Relaxed structures: Tl(0001) on KCl(001) (rock salt structure)

The metal film is strained to fit the substrate, and the learned potential PET-MAD placed it. DFT then relaxed the substrate's upper half and the film's two nearest planes, with the rest of the film rigid.

The interface (15 Cl, 15 K and 36 Tl atoms), relaxed in r2SCAN+rVV10:
66
Lattice="4.4089 4.4089 0 -13.2268 8.8178 0 0 0 28.9849" pbc="T T F"
Cl 0 0 5.5
K -2.203 2.204 5.518
K 2.206 2.204 5.518
Cl -4.409 4.409 5.5
Cl 0 4.409 5.5
K -6.612 6.613 5.518
K -2.203 6.613 5.518
Cl -8.818 8.818 5.5
Cl -4.409 8.818 5.5
K -6.612 11.022 5.518
K 0 0 8.635
Cl -2.204 2.204 8.635
Cl 2.205 2.204 8.635
K -4.409 4.409 8.635
K 0 4.409 8.635
Cl -6.613 6.613 8.635
Cl -2.204 6.613 8.635
K -8.818 8.818 8.635
K -4.409 8.818 8.635
Cl -6.613 11.022 8.635
K -2.208 2.204 11.775
K 2.2 2.205 11.774
Cl -4.412 4.409 11.801
Cl -0.005 4.407 11.8
Cl 4.405 4.406 11.801
K -6.606 6.625 11.771
K -2.208 6.611 11.782
Cl -8.825 8.817 11.805
Cl -4.403 8.824 11.799
K -6.617 11.018 11.782
Tl 0.585 1.675 15.29
Tl -1.804 4.171 15.254
Tl 1.569 5.101 15.296
Tl -7.764 5.581 15.269
Tl -4.3 6.595 15.283
Tl -0.82 7.626 15.299
Tl -10.122 8.115 15.291
Tl -6.731 9.034 15.289
Tl -9.157 11.527 15.26
Tl -1.403 2.139 17.997
Tl 2.033 3.107 17.989
Tl -3.835 4.587 17.99
Tl -0.423 5.566 17.998
Tl -6.305 7.017 17.994
Tl -2.876 8.014 17.987
Tl -12.174 8.506 17.991
Tl -8.738 9.486 17.986
Tl -5.331 10.461 18.002
Tl 0.622 1.705 20.492
Tl -1.827 4.154 20.492
Tl 1.602 5.134 20.492
Tl -7.706 5.624 20.492
Tl -4.277 6.603 20.492
Tl -0.848 7.583 20.492
Tl -10.155 8.073 20.492
Tl -6.726 9.053 20.492
Tl -9.175 11.502 20.492
Tl -1.337 2.194 23.251
Tl 2.092 3.174 23.251
Tl -3.787 4.644 23.251
Tl -0.358 5.624 23.251
Tl -6.236 7.093 23.251
Tl -2.807 8.073 23.251
Tl -12.115 8.563 23.251
Tl -8.686 9.543 23.251
Tl -5.257 10.522 23.251

The strained film alone (36 Tl atoms), relaxed in r2SCAN+rVV10:
36
Lattice="4.4089 4.4089 0 -13.2268 8.8178 0 0 0 28.9849" pbc="T T F"
Tl 0.585 1.675 15.29
Tl -1.804 4.171 15.254
Tl 1.569 5.101 15.296
Tl -7.764 5.581 15.269
Tl -4.3 6.595 15.283
Tl -0.82 7.626 15.299
Tl -10.122 8.115 15.291
Tl -6.731 9.034 15.289
Tl -9.157 11.527 15.26
Tl -1.403 2.139 17.997
Tl 2.033 3.107 17.989
Tl -3.835 4.587 17.99
Tl -0.423 5.566 17.998
Tl -6.305 7.017 17.994
Tl -2.876 8.014 17.987
Tl -12.174 8.506 17.991
Tl -8.738 9.486 17.986
Tl -5.331 10.461 18.002
Tl 0.622 1.705 20.492
Tl -1.827 4.154 20.492
Tl 1.602 5.134 20.492
Tl -7.706 5.624 20.492
Tl -4.277 6.603 20.492
Tl -0.848 7.583 20.492
Tl -10.155 8.073 20.492
Tl -6.726 9.053 20.492
Tl -9.175 11.502 20.492
Tl -1.337 2.194 23.251
Tl 2.092 3.174 23.251
Tl -3.787 4.644 23.251
Tl -0.358 5.624 23.251
Tl -6.236 7.093 23.251
Tl -2.807 8.073 23.251
Tl -12.115 8.563 23.251
Tl -8.686 9.543 23.251
Tl -5.257 10.522 23.251

The substrate's slab alone (15 Cl and 15 K atoms), relaxed in r2SCAN+rVV10:
30
Lattice="4.4089 4.4089 0 -13.2268 8.8178 0 0 0 28.9849" pbc="T T F"
Cl 0 0 5.5
K -2.203 2.204 5.518
K 2.206 2.204 5.518
Cl -4.409 4.409 5.5
Cl 0 4.409 5.5
K -6.612 6.613 5.518
K -2.203 6.613 5.518
Cl -8.818 8.818 5.5
Cl -4.409 8.818 5.5
K -6.612 11.022 5.518
K 0 0 8.635
Cl -2.204 2.204 8.635
Cl 2.205 2.204 8.635
K -4.409 4.409 8.635
K 0 4.409 8.635
Cl -6.613 6.613 8.635
Cl -2.204 6.613 8.635
K -8.818 8.818 8.635
K -4.409 8.818 8.635
Cl -6.613 11.022 8.635
K -2.205 2.204 11.749
K 2.204 2.204 11.749
K -6.613 6.613 11.749
K -2.205 6.613 11.749
K -6.614 11.022 11.749
Cl 0 0 11.773
Cl -4.409 4.409 11.773
Cl 0 4.409 11.773
Cl -8.818 8.818 11.773
Cl -4.409 8.818 11.773

The strained film alone (36 Tl atoms), relaxed in r2SCAN+rVV10:
36
Lattice="4.4089 4.4089 0 -13.2268 8.8178 0 0 0 28.9849" pbc="T T F"
Tl 0.59 1.707 13.778
Tl -1.86 4.156 13.778
Tl 1.569 5.136 13.778
Tl -7.738 5.626 13.778
Tl -4.309 6.605 13.778
Tl -0.88 7.585 13.778
Tl -10.188 8.075 13.778
Tl -6.759 9.055 13.778
Tl -9.208 11.504 13.778
Tl -1.483 2.123 16.472
Tl 1.946 3.103 16.472
Tl -3.933 4.572 16.472
Tl -0.504 5.552 16.472
Tl -6.382 7.022 16.472
Tl -2.953 8.002 16.472
Tl -12.261 8.491 16.472
Tl -8.832 9.471 16.472
Tl -5.402 10.451 16.472
Tl 0.578 1.687 19
Tl -1.872 4.137 19
Tl 1.557 5.117 19
Tl -7.75 5.606 19
Tl -4.321 6.586 19
Tl -0.892 7.566 19
Tl -10.2 8.056 19
Tl -6.771 9.036 19
Tl -9.22 11.485 19
Tl -1.382 2.177 21.759
Tl 2.047 3.157 21.759
Tl -3.831 4.627 21.759
Tl -0.402 5.607 21.759
Tl -6.281 7.076 21.759
Tl -2.852 8.056 21.759
Tl -12.159 8.546 21.759
Tl -8.73 9.526 21.759
Tl -5.301 10.505 21.759
